Relaxed crystal structures

La17TmSc6O36 (P1), relaxed in HSE06:
{"group": "P1", "cell": {"a": 9.935, "b": 9.938, "c": 11.395, "alpha": 90.05, "beta": 90.14, "gamma": 120.04}, "sites": [["Tm", "1a", 0.709, 0.6005, 0.5394], ["La", "1a", 0.2993, 0.4021, 0.4632], ["La", "1a", 0.4046, 0.1086, 0.5379], ["La", "1a", 0.6014, 0.8885, 0.4641], ["La", "1a", 0.8935, 0.2933, 0.537], ["La", "1a", 0.1032, 0.7061, 0.4625], ["La", "1a", 0.3729, 0.9324, 0.8732], ["La", "1a", 0.9568, 0.7315, 0.7904], ["La", "1a", 0.0668, 0.4405, 0.8709], ["La", "1a", 0.2651, 0.224, 0.794], ["La", "1a", 0.5604, 0.6252, 0.8673], ["La", "1a", 0.7731, 0.0405, 0.7955], ["La", "1a", 0.0422, 0.2677, 0.2061], ["La", "1a", 0.6273, 0.0695, 0.1317], ["La", "1a", 0.7324, 0.7723, 0.2067], ["La", "1a", 0.9334, 0.5601, 0.1262], ["La", "1a", 0.2262, 0.96, 0.2069], ["La", "1a", 0.4409, 0.3741, 0.1254], ["Sc", "1a", -0.0008, -0.0015, 0.0001], ["Sc", "1a", -0.0017, -0.0028, 0.5011], ["Sc", "1a", 0.6689, 0.3411, 0.3367], ["Sc", "1a", 0.6664, 0.3327, 0.8293], ["Sc", "1a", 0.3345, 0.6666, 0.6664], ["Sc", "1a", 0.3343, 0.6674, 0.1669], ["O", "1a", 0.3621, 0.8473, 0.5521], ["O", "1a", 0.6417, 0.1534, 0.4471], ["O", "1a", 0.1559, 0.5129, 0.5497], ["O", "1a", 0.8424, 0.4945, 0.4556], ["O", "1a", 0.4999, 0.6389, 0.559], ["O", "1a", 0.5239, 0.3741, 0.4558], ["O", "1a", 0.0312, 0.1998, 0.4053], ["O", "1a", 0.9564, 0.7893, 0.5921], ["O", "1a", 0.7884, 0.8116, 0.4105], ["O", "1a", 0.2032, 0.1693, 0.5941], ["O", "1a", 0.1713, 0.9675, 0.4078], ["O", "1a", 0.8293, 0.0326, 0.5941], ["O", "1a", 0.0266, 0.1809, 0.8862], ["O", "1a", 0.3042, 0.4838, 0.7799], ["O", "1a", 0.8182, 0.8446, 0.8848], ["O", "1a", 0.5137, 0.821, 0.7818], ["O", "1a", 0.1529, 0.9714, 0.8853], ["O", "1a", 0.1784, 0.6931, 0.7779], ["O", "1a", 0.6959, 0.5344, 0.7266], ["O", "1a", 0.6366, 0.1321, 0.929], ["O", "1a", 0.4625, 0.157, 0.7387], ["O", "1a", 0.8678, 0.5066, 0.924], ["O", "1a", 0.8393, 0.3014, 0.7378], ["O", "1a", 0.4958, 0.3648, 0.9238], ["O", "1a", 0.694, 0.5142, 0.2164], ["O", "1a", 0.9728, 0.8191, 0.1154], ["O", "1a", 0.4846, 0.182, 0.2242], ["O", "1a", 0.1821, 0.1543, 0.1134], ["O", "1a", 0.8244, 0.311, 0.224], ["O", "1a", 0.8454, 0.0275, 0.1152], ["O", "1a", 0.3649, 0.8719, 0.0747], ["O", "1a", 0.3058, 0.4646, 0.2615], ["O", "1a", 0.1309, 0.4951, 0.0718], ["O", "1a", 0.5375, 0.8395, 0.2617], ["O", "1a", 0.5054, 0.6359, 0.0704], ["O", "1a", 0.1595, 0.6964, 0.2614]]}

CaLa17Sc6O36 (P1), relaxed in HSE06:
{"group": "P1", "cell": {"a": 9.932, "b": 9.973, "c": 11.435, "alpha": 90.11, "beta": 90.41, "gamma": 119.98}, "sites": [["Ca", "1a", 0.7147, 0.6074, 0.5244], ["La", "1a", 0.3022, 0.4041, 0.4636], ["La", "1a", 0.4055, 0.1101, 0.5383], ["La", "1a", 0.6026, 0.8895, 0.4642], ["La", "1a", 0.8956, 0.2948, 0.5379], ["La", "1a", 0.1045, 0.7068, 0.4629], ["La", "1a", 0.372, 0.9298, 0.8744], ["La", "1a", 0.9637, 0.741, 0.7876], ["La", "1a", 0.0663, 0.4412, 0.8702], ["La", "1a", 0.2655, 0.2255, 0.7948], ["La", "1a", 0.5565, 0.6281, 0.8779], ["La", "1a", 0.7743, 0.0384, 0.7932], ["La", "1a", 0.0411, 0.2676, 0.2068], ["La", "1a", 0.6257, 0.066, 0.1337], ["La", "1a", 0.7349, 0.7744, 0.207], ["La", "1a", 0.9318, 0.5593, 0.1257], ["La", "1a", 0.226, 0.9595, 0.2075], ["La", "1a", 0.44, 0.3726, 0.1292], ["Sc", "1a", -0.0015, -0.0011, 0.001], ["Sc", "1a", 0.0009, -0.0001, 0.4995], ["Sc", "1a", 0.6698, 0.3387, 0.3367], ["Sc", "1a", 0.663, 0.3192, 0.839], ["Sc", "1a", 0.3365, 0.6674, 0.6655], ["Sc", "1a", 0.3317, 0.6665, 0.1686], ["O", "1a", 0.3632, 0.8489, 0.5551], ["O", "1a", 0.6424, 0.1517, 0.4454], ["O", "1a", 0.1549, 0.5141, 0.5539], ["O", "1a", 0.8513, 0.4885, 0.4473], ["O", "1a", 0.4936, 0.6415, 0.5582], ["O", "1a", 0.516, 0.3621, 0.4471], ["O", "1a", 0.0344, 0.2058, 0.4062], ["O", "1a", 0.9678, 0.7985, 0.5932], ["O", "1a", 0.8013, 0.8319, 0.4028], ["O", "1a", 0.2084, 0.1749, 0.595], ["O", "1a", 0.1751, 0.97, 0.4072], ["O", "1a", 0.8314, 0.0332, 0.5946], ["O", "1a", 0.0264, 0.1802, 0.8856], ["O", "1a", 0.3063, 0.4853, 0.7833], ["O", "1a", 0.8177, 0.8426, 0.8831], ["O", "1a", 0.5137, 0.8202, 0.7863], ["O", "1a", 0.1507, 0.9688, 0.8827], ["O", "1a", 0.177, 0.6939, 0.7804], ["O", "1a", 0.6912, 0.5218, 0.7303], ["O", "1a", 0.636, 0.1294, 0.9314], ["O", "1a", 0.4632, 0.1583, 0.7424], ["O", "1a", 0.8642, 0.5089, 0.9197], ["O", "1a", 0.836, 0.2976, 0.741], ["O", "1a", 0.4955, 0.3659, 0.9265], ["O", "1a", 0.695, 0.5156, 0.2175], ["O", "1a", 0.9733, 0.819, 0.1132], ["O", "1a", 0.4849, 0.1799, 0.2191], ["O", "1a", 0.1812, 0.1531, 0.1129], ["O", "1a", 0.823, 0.3085, 0.2178], ["O", "1a", 0.8457, 0.026, 0.1136], ["O", "1a", 0.3631, 0.8693, 0.0741], ["O", "1a", 0.3039, 0.4644, 0.2608], ["O", "1a", 0.128, 0.4945, 0.0709], ["O", "1a", 0.5357, 0.8373, 0.2624], ["O", "1a", 0.5032, 0.6355, 0.0725], ["O", "1a", 0.1591, 0.6967, 0.2605]]}

La17Sc6WO36 (P1), relaxed in HSE06:
{"group": "P1", "cell": {"a": 9.91, "b": 9.925, "c": 11.35, "alpha": 90.37, "beta": 90.32, "gamma": 120.03}, "sites": [["W", "1a", 0.7129, 0.6091, 0.5377], ["La", "1a", 0.3064, 0.4062, 0.4647], ["La", "1a", 0.4101, 0.1111, 0.5379], ["La", "1a", 0.6049, 0.8851, 0.4673], ["La", "1a", 0.895, 0.2952, 0.5369], ["La", "1a", 0.1024, 0.7076, 0.4622], ["La", "1a", 0.3702, 0.9305, 0.8753], ["La", "1a", 0.9499, 0.7258, 0.7856], ["La", "1a", 0.0656, 0.4392, 0.8703], ["La", "1a", 0.262, 0.2203, 0.7938], ["La", "1a", 0.5588, 0.6214, 0.8614], ["La", "1a", 0.7707, 0.0382, 0.7961], ["La", "1a", 0.0436, 0.2694, 0.2063], ["La", "1a", 0.628, 0.0719, 0.1358], ["La", "1a", 0.7308, 0.7709, 0.2052], ["La", "1a", 0.9332, 0.5607, 0.1248], ["La", "1a", 0.2264, 0.9615, 0.2085], ["La", "1a", 0.4406, 0.3743, 0.1231], ["Sc", "1a", -0.0023, -0.0038, -0.0004], ["Sc", "1a", 0.0019, 0.0019, 0.501], ["Sc", "1a", 0.6714, 0.35, 0.3398], ["Sc", "1a", 0.6642, 0.3295, 0.8262], ["Sc", "1a", 0.3332, 0.6676, 0.6668], ["Sc", "1a", 0.3352, 0.6682, 0.1671], ["O", "1a", 0.365, 0.8479, 0.5519], ["O", "1a", 0.6449, 0.1559, 0.4469], ["O", "1a", 0.1593, 0.5152, 0.5464], ["O", "1a", 0.8424, 0.5023, 0.4652], ["O", "1a", 0.5093, 0.6419, 0.5675], ["O", "1a", 0.531, 0.3832, 0.4644], ["O", "1a", 0.0339, 0.1997, 0.4045], ["O", "1a", 0.9465, 0.7894, 0.5894], ["O", "1a", 0.787, 0.8014, 0.4075], ["O", "1a", 0.2048, 0.1698, 0.5934], ["O", "1a", 0.1729, 0.9681, 0.41], ["O", "1a", 0.8327, 0.0361, 0.593], ["O", "1a", 0.0248, 0.1792, 0.8866], ["O", "1a", 0.3003, 0.4811, 0.7779], ["O", "1a", 0.8155, 0.8409, 0.8837], ["O", "1a", 0.5107, 0.8196, 0.7842], ["O", "1a", 0.1485, 0.9672, 0.8833], ["O", "1a", 0.1745, 0.6914, 0.775], ["O", "1a", 0.6892, 0.5178, 0.7164], ["O", "1a", 0.6358, 0.131, 0.9314], ["O", "1a", 0.4586, 0.15, 0.7396], ["O", "1a", 0.8653, 0.5066, 0.9215], ["O", "1a", 0.8386, 0.2978, 0.7378], ["O", "1a", 0.4946, 0.3638, 0.9212], ["O", "1a", 0.6942, 0.5136, 0.2141], ["O", "1a", 0.973, 0.8193, 0.1155], ["O", "1a", 0.4843, 0.186, 0.2295], ["O", "1a", 0.1825, 0.1539, 0.1123], ["O", "1a", 0.8278, 0.3162, 0.2292], ["O", "1a", 0.845, 0.0283, 0.1158], ["O", "1a", 0.365, 0.8737, 0.0776], ["O", "1a", 0.3088, 0.4665, 0.2621], ["O", "1a", 0.1306, 0.4954, 0.0716], ["O", "1a", 0.5386, 0.8398, 0.2631], ["O", "1a", 0.5028, 0.6345, 0.0672], ["O", "1a", 0.159, 0.6969, 0.262]]}

La17Sc6SbO36 (P1), relaxed in HSE06:
{"group": "P1", "cell": {"a": 9.98, "b": 9.999, "c": 11.346, "alpha": 90.11, "beta": 90.28, "gamma": 119.84}, "sites": [["Sb", "1a", 0.7049, 0.5741, 0.5381], ["La", "1a", 0.2993, 0.4083, 0.4656], ["La", "1a", 0.4045, 0.1048, 0.5393], ["La", "1a", 0.609, 0.886, 0.4653], ["La", "1a", 0.8947, 0.2905, 0.5393], ["La", "1a", 0.1074, 0.7115, 0.4633], ["La", "1a", 0.3716, 0.9312, 0.8736], ["La", "1a", 0.96, 0.7348, 0.7861], ["La", "1a", 0.066, 0.4393, 0.8703], ["La", "1a", 0.2666, 0.2253, 0.7929], ["La", "1a", 0.5577, 0.6256, 0.8673], ["La", "1a", 0.7733, 0.0378, 0.7969], ["La", "1a", 0.0418, 0.2655, 0.2066], ["La", "1a", 0.6259, 0.0649, 0.1335], ["La", "1a", 0.7369, 0.7769, 0.2024], ["La", "1a", 0.9324, 0.56, 0.1246], ["La", "1a", 0.2257, 0.9598, 0.2052], ["La", "1a", 0.4413, 0.3758, 0.1251], ["Sc", "1a", 0.0014, -0.0007, -0.0029], ["Sc", "1a", 0.0055, 0.0051, 0.4965], ["Sc", "1a", 0.6682, 0.3333, 0.3326], ["Sc", "1a", 0.6658, 0.3236, 0.8325], ["Sc", "1a", 0.3304, 0.6685, 0.6666], ["Sc", "1a", 0.3332, 0.6658, 0.1673], ["O", "1a", 0.3584, 0.8489, 0.5546], ["O", "1a", 0.6421, 0.15, 0.4454], ["O", "1a", 0.1479, 0.5143, 0.5546], ["O", "1a", 0.8383, 0.4903, 0.4658], ["O", "1a", 0.4772, 0.6409, 0.557], ["O", "1a", 0.5294, 0.3733, 0.4646], ["O", "1a", 0.0421, 0.2198, 0.4088], ["O", "1a", 0.983, 0.8096, 0.591], ["O", "1a", 0.8262, 0.8808, 0.3825], ["O", "1a", 0.2146, 0.1808, 0.5926], ["O", "1a", 0.1817, 0.9744, 0.4047], ["O", "1a", 0.834, 0.034, 0.5964], ["O", "1a", 0.0277, 0.1796, 0.8835], ["O", "1a", 0.3042, 0.4846, 0.782], ["O", "1a", 0.818, 0.8408, 0.8821], ["O", "1a", 0.5129, 0.8209, 0.7843], ["O", "1a", 0.1525, 0.9708, 0.8824], ["O", "1a", 0.1756, 0.6933, 0.784], ["O", "1a", 0.6967, 0.5179, 0.7082], ["O", "1a", 0.6354, 0.1321, 0.932], ["O", "1a", 0.4622, 0.1544, 0.7418], ["O", "1a", 0.8645, 0.5059, 0.9212], ["O", "1a", 0.8371, 0.295, 0.7412], ["O", "1a", 0.5006, 0.3701, 0.9216], ["O", "1a", 0.6945, 0.5139, 0.2203], ["O", "1a", 0.9748, 0.8193, 0.1115], ["O", "1a", 0.4866, 0.1844, 0.2243], ["O", "1a", 0.1832, 0.155, 0.1115], ["O", "1a", 0.8239, 0.3108, 0.2256], ["O", "1a", 0.8448, 0.0286, 0.1079], ["O", "1a", 0.3665, 0.8724, 0.0757], ["O", "1a", 0.3059, 0.4634, 0.2589], ["O", "1a", 0.1257, 0.4919, 0.0726], ["O", "1a", 0.5346, 0.8333, 0.2614], ["O", "1a", 0.4998, 0.6333, 0.0659], ["O", "1a", 0.1575, 0.6967, 0.26]]}

La17Sc6SbO36 (P1), relaxed in PBEsol:
{"group": "P1", "cell": {"a": 9.931, "b": 9.951, "c": 11.265, "alpha": 90.11, "beta": 90.25, "gamma": 119.85}, "sites": [["Sb", "1a", 0.7072, 0.5817, 0.5391], ["La", "1a", 0.3001, 0.4068, 0.466], ["La", "1a", 0.4051, 0.1055, 0.5382], ["La", "1a", 0.6085, 0.887, 0.4655], ["La", "1a", 0.8949, 0.2907, 0.5383], ["La", "1a", 0.1068, 0.71, 0.4635], ["La", "1a", 0.372, 0.9315, 0.8733], ["La", "1a", 0.9588, 0.7333, 0.7884], ["La", "1a", 0.0659, 0.4393, 0.8698], ["La", "1a", 0.2669, 0.225, 0.7938], ["La", "1a", 0.5584, 0.6247, 0.8656], ["La", "1a", 0.7731, 0.0384, 0.7979], ["La", "1a", 0.0421, 0.2661, 0.2058], ["La", "1a", 0.6257, 0.0657, 0.135], ["La", "1a", 0.7353, 0.7759, 0.2008], ["La", "1a", 0.9327, 0.5598, 0.1257], ["La", "1a", 0.2255, 0.9595, 0.2052], ["La", "1a", 0.4412, 0.3756, 0.1258], ["Sc", "1a", 0.0013, -0.0006, -0.0024], ["Sc", "1a", 0.0044, 0.0043, 0.4966], ["Sc", "1a", 0.6684, 0.3352, 0.3339], ["Sc", "1a", 0.6656, 0.3242, 0.8328], ["Sc", "1a", 0.3311, 0.6683, 0.6667], ["Sc", "1a", 0.3334, 0.6658, 0.1671], ["O", "1a", 0.3597, 0.8485, 0.5539], ["O", "1a", 0.6425, 0.1489, 0.445], ["O", "1a", 0.1495, 0.5136, 0.554], ["O", "1a", 0.8403, 0.4903, 0.4642], ["O", "1a", 0.4819, 0.6402, 0.5589], ["O", "1a", 0.5273, 0.3716, 0.4628], ["O", "1a", 0.0417, 0.2172, 0.4087], ["O", "1a", 0.9743, 0.803, 0.5902], ["O", "1a", 0.823, 0.8744, 0.3846], ["O", "1a", 0.2138, 0.179, 0.5928], ["O", "1a", 0.1803, 0.9721, 0.4063], ["O", "1a", 0.8335, 0.0339, 0.5963], ["O", "1a", 0.0278, 0.1804, 0.884], ["O", "1a", 0.304, 0.4838, 0.7818], ["O", "1a", 0.8175, 0.8411, 0.8831], ["O", "1a", 0.5135, 0.8211, 0.7845], ["O", "1a", 0.1525, 0.9703, 0.8823], ["O", "1a", 0.1756, 0.6934, 0.7831], ["O", "1a", 0.6954, 0.5211, 0.713], ["O", "1a", 0.6355, 0.1319, 0.932], ["O", "1a", 0.4622, 0.1546, 0.7416], ["O", "1a", 0.8656, 0.5067, 0.9216], ["O", "1a", 0.8375, 0.2961, 0.7409], ["O", "1a", 0.4997, 0.3691, 0.9222], ["O", "1a", 0.6946, 0.5142, 0.2195], ["O", "1a", 0.9747, 0.8188, 0.1116], ["O", "1a", 0.4855, 0.1836, 0.225], ["O", "1a", 0.1835, 0.155, 0.1118], ["O", "1a", 0.8246, 0.3108, 0.2257], ["O", "1a", 0.8446, 0.029, 0.1085], ["O", "1a", 0.3662, 0.8727, 0.0761], ["O", "1a", 0.3058, 0.4634, 0.2594], ["O", "1a", 0.1262, 0.4918, 0.0729], ["O", "1a", 0.5351, 0.8342, 0.2613], ["O", "1a", 0.5005, 0.6333, 0.0663], ["O", "1a", 0.1575, 0.6966, 0.2601]]}

CaLa17Sc6O36 (P1), relaxed in r2SCAN:
{"group": "P1", "cell": {"a": 9.971, "b": 9.984, "c": 11.433, "alpha": 90.04, "beta": 90.22, "gamma": 120.03}, "sites": [["Ca", "1a", 0.7083, 0.5995, 0.5385], ["La", "1a", 0.3011, 0.4038, 0.4631], ["La", "1a", 0.403, 0.1084, 0.5376], ["La", "1a", 0.6022, 0.8885, 0.4642], ["La", "1a", 0.8945, 0.2943, 0.5375], ["La", "1a", 0.101, 0.7064, 0.4624], ["La", "1a", 0.3722, 0.9321, 0.8725], ["La", "1a", 0.9553, 0.7313, 0.789], ["La", "1a", 0.0665, 0.4405, 0.8714], ["La", "1a", 0.265, 0.2243, 0.7943], ["La", "1a", 0.5598, 0.6245, 0.8678], ["La", "1a", 0.7724, 0.0404, 0.7957], ["La", "1a", 0.0418, 0.2672, 0.2063], ["La", "1a", 0.627, 0.068, 0.1309], ["La", "1a", 0.7338, 0.7732, 0.2061], ["La", "1a", 0.9336, 0.5595, 0.1275], ["La", "1a", 0.227, 0.9599, 0.2059], ["La", "1a", 0.4407, 0.3738, 0.127], ["Sc", "1a", -0.001, -0.0016, -0.0002], ["Sc", "1a", -0.0011, -0.0017, 0.5003], ["Sc", "1a", 0.6686, 0.3395, 0.3364], ["Sc", "1a", 0.6661, 0.3339, 0.8312], ["Sc", "1a", 0.333, 0.6668, 0.6657], ["Sc", "1a", 0.3342, 0.6669, 0.1669], ["O", "1a", 0.3602, 0.8474, 0.5526], ["O", "1a", 0.641, 0.1512, 0.4457], ["O", "1a", 0.1532, 0.5137, 0.5516], ["O", "1a", 0.8478, 0.4882, 0.449], ["O", "1a", 0.491, 0.6407, 0.5572], ["O", "1a", 0.5151, 0.3618, 0.4483], ["O", "1a", 0.0339, 0.205, 0.4063], ["O", "1a", 0.9679, 0.7994, 0.593], ["O", "1a", 0.7996, 0.83, 0.4045], ["O", "1a", 0.2054, 0.1728, 0.594], ["O", "1a", 0.1721, 0.9699, 0.4057], ["O", "1a", 0.83, 0.0327, 0.5948], ["O", "1a", 0.0265, 0.1809, 0.8866], ["O", "1a", 0.3038, 0.4837, 0.7795], ["O", "1a", 0.8178, 0.845, 0.8853], ["O", "1a", 0.5133, 0.8211, 0.781], ["O", "1a", 0.1523, 0.9712, 0.8856], ["O", "1a", 0.177, 0.6928, 0.779], ["O", "1a", 0.6953, 0.5321, 0.738], ["O", "1a", 0.6357, 0.1303, 0.929], ["O", "1a", 0.4629, 0.1582, 0.7394], ["O", "1a", 0.8686, 0.5051, 0.9266], ["O", "1a", 0.8385, 0.302, 0.7392], ["O", "1a", 0.4935, 0.3626, 0.9263], ["O", "1a", 0.6945, 0.5145, 0.2172], ["O", "1a", 0.9732, 0.8189, 0.1141], ["O", "1a", 0.4854, 0.1803, 0.2204], ["O", "1a", 0.1816, 0.1539, 0.1133], ["O", "1a", 0.8234, 0.3082, 0.2209], ["O", "1a", 0.8459, 0.0271, 0.114], ["O", "1a", 0.3638, 0.8692, 0.0734], ["O", "1a", 0.306, 0.4656, 0.2609], ["O", "1a", 0.1313, 0.4946, 0.0725], ["O", "1a", 0.5363, 0.8378, 0.2616], ["O", "1a", 0.5047, 0.6358, 0.0705], ["O", "1a", 0.1611, 0.697, 0.2611]]}

La17Sc6CrO36 (P1), relaxed in r2SCAN:
{"group": "P1", "cell": {"a": 9.897, "b": 9.983, "c": 11.344, "alpha": 90.48, "beta": 90.04, "gamma": 119.8}, "sites": [["Cr", "1a", 0.703, 0.5681, 0.5538], ["La", "1a", 0.3105, 0.4076, 0.4676], ["La", "1a", 0.4104, 0.1051, 0.5385], ["La", "1a", 0.6118, 0.8836, 0.4662], ["La", "1a", 0.8971, 0.2926, 0.5386], ["La", "1a", 0.0974, 0.7036, 0.4658], ["La", "1a", 0.37, 0.9305, 0.8766], ["La", "1a", 0.9516, 0.7287, 0.7831], ["La", "1a", 0.0674, 0.4406, 0.8702], ["La", "1a", 0.2665, 0.2233, 0.7923], ["La", "1a", 0.5593, 0.6224, 0.8617], ["La", "1a", 0.7722, 0.0393, 0.7992], ["La", "1a", 0.0426, 0.2676, 0.2087], ["La", "1a", 0.6251, 0.0707, 0.1397], ["La", "1a", 0.733, 0.7768, 0.1971], ["La", "1a", 0.9321, 0.5607, 0.1254], ["La", "1a", 0.2225, 0.9596, 0.2118], ["La", "1a", 0.4412, 0.3755, 0.1253], ["Sc", "1a", 0.0023, -0.0002, -0.0026], ["Sc", "1a", -0.0009, 0.0016, 0.4965], ["Sc", "1a", 0.6709, 0.346, 0.3416], ["Sc", "1a", 0.6653, 0.3263, 0.8312], ["Sc", "1a", 0.3362, 0.6694, 0.6666], ["Sc", "1a", 0.3331, 0.6667, 0.1684], ["O", "1a", 0.364, 0.844, 0.552], ["O", "1a", 0.6471, 0.1514, 0.4451], ["O", "1a", 0.1612, 0.516, 0.5492], ["O", "1a", 0.8337, 0.4937, 0.4735], ["O", "1a", 0.5233, 0.64, 0.566], ["O", "1a", 0.5359, 0.3804, 0.472], ["O", "1a", 0.0449, 0.2128, 0.4092], ["O", "1a", 0.9192, 0.7706, 0.5841], ["O", "1a", 0.8227, 0.873, 0.3804], ["O", "1a", 0.2107, 0.1712, 0.594], ["O", "1a", 0.174, 0.9631, 0.4152], ["O", "1a", 0.8352, 0.0369, 0.5966], ["O", "1a", 0.0286, 0.1818, 0.8855], ["O", "1a", 0.3033, 0.4831, 0.7764], ["O", "1a", 0.8166, 0.8414, 0.8843], ["O", "1a", 0.5119, 0.8205, 0.7847], ["O", "1a", 0.1497, 0.9688, 0.8785], ["O", "1a", 0.1758, 0.6929, 0.7737], ["O", "1a", 0.6902, 0.5172, 0.7166], ["O", "1a", 0.6355, 0.1343, 0.9356], ["O", "1a", 0.4638, 0.1501, 0.7412], ["O", "1a", 0.8655, 0.5095, 0.9208], ["O", "1a", 0.8398, 0.2978, 0.7411], ["O", "1a", 0.4981, 0.366, 0.9226], ["O", "1a", 0.6943, 0.5164, 0.2215], ["O", "1a", 0.9762, 0.8208, 0.1107], ["O", "1a", 0.4817, 0.1868, 0.2348], ["O", "1a", 0.1836, 0.1538, 0.1125], ["O", "1a", 0.8271, 0.3164, 0.2312], ["O", "1a", 0.8444, 0.0321, 0.1083], ["O", "1a", 0.3616, 0.8736, 0.0794], ["O", "1a", 0.3096, 0.4668, 0.2624], ["O", "1a", 0.1281, 0.4932, 0.073], ["O", "1a", 0.5329, 0.8357, 0.2617], ["O", "1a", 0.4973, 0.6332, 0.0644], ["O", "1a", 0.153, 0.6938, 0.2643]]}

La17Sc6RuO36 (P1), relaxed in r2SCAN:
{"group": "P1", "cell": {"a": 9.919, "b": 9.983, "c": 11.422, "alpha": 90.3, "beta": 90.08, "gamma": 119.83}, "sites": [["Ru", "1a", 0.7004, 0.5837, 0.5535], ["La", "1a", 0.304, 0.4047, 0.4644], ["La", "1a", 0.4075, 0.1065, 0.5385], ["La", "1a", 0.6087, 0.8891, 0.4634], ["La", "1a", 0.8958, 0.2946, 0.5387], ["La", "1a", 0.1, 0.7053, 0.4631], ["La", "1a", 0.3713, 0.9315, 0.8751], ["La", "1a", 0.9549, 0.7309, 0.7878], ["La", "1a", 0.0671, 0.4402, 0.8708], ["La", "1a", 0.2664, 0.2244, 0.7927], ["La", "1a", 0.5579, 0.6245, 0.8685], ["La", "1a", 0.773, 0.0396, 0.7961], ["La", "1a", 0.0415, 0.2673, 0.207], ["La", "1a", 0.6254, 0.069, 0.1355], ["La", "1a", 0.7337, 0.775, 0.2019], ["La", "1a", 0.9329, 0.5602, 0.1257], ["La", "1a", 0.2243, 0.9597, 0.2092], ["La", "1a", 0.4404, 0.374, 0.1262], ["Sc", "1a", 0.0006, -0.0006, -0.0014], ["Sc", "1a", -0.0004, 0.0026, 0.4964], ["Sc", "1a", 0.6709, 0.3438, 0.3379], ["Sc", "1a", 0.6649, 0.3265, 0.834], ["Sc", "1a", 0.3346, 0.6691, 0.6668], ["Sc", "1a", 0.333, 0.6668, 0.1679], ["O", "1a", 0.3631, 0.8456, 0.5526], ["O", "1a", 0.645, 0.1519, 0.4448], ["O", "1a", 0.1592, 0.5157, 0.5504], ["O", "1a", 0.842, 0.4909, 0.4589], ["O", "1a", 0.5116, 0.6409, 0.561], ["O", "1a", 0.5261, 0.3712, 0.4605], ["O", "1a", 0.0402, 0.2106, 0.4077], ["O", "1a", 0.9401, 0.782, 0.5873], ["O", "1a", 0.8157, 0.8605, 0.3887], ["O", "1a", 0.2089, 0.1728, 0.5939], ["O", "1a", 0.1749, 0.9673, 0.4112], ["O", "1a", 0.8333, 0.0361, 0.5953], ["O", "1a", 0.0275, 0.1812, 0.8854], ["O", "1a", 0.3048, 0.4845, 0.7778], ["O", "1a", 0.817, 0.8426, 0.884], ["O", "1a", 0.5128, 0.8206, 0.7833], ["O", "1a", 0.1507, 0.9695, 0.8808], ["O", "1a", 0.1768, 0.6933, 0.776], ["O", "1a", 0.6893, 0.5236, 0.7272], ["O", "1a", 0.6362, 0.1331, 0.9326], ["O", "1a", 0.464, 0.1541, 0.741], ["O", "1a", 0.8672, 0.5086, 0.9226], ["O", "1a", 0.8388, 0.3, 0.7405], ["O", "1a", 0.4959, 0.3645, 0.9248], ["O", "1a", 0.694, 0.5148, 0.2179], ["O", "1a", 0.9748, 0.8198, 0.1112], ["O", "1a", 0.483, 0.1834, 0.2276], ["O", "1a", 0.1821, 0.1533, 0.1125], ["O", "1a", 0.8246, 0.3119, 0.2246], ["O", "1a", 0.8448, 0.0293, 0.1104], ["O", "1a", 0.3619, 0.8713, 0.0763], ["O", "1a", 0.3069, 0.4656, 0.2618], ["O", "1a", 0.1294, 0.4932, 0.0722], ["O", "1a", 0.5336, 0.8369, 0.2614], ["O", "1a", 0.4999, 0.6345, 0.068], ["O", "1a", 0.1562, 0.695, 0.2623]]}
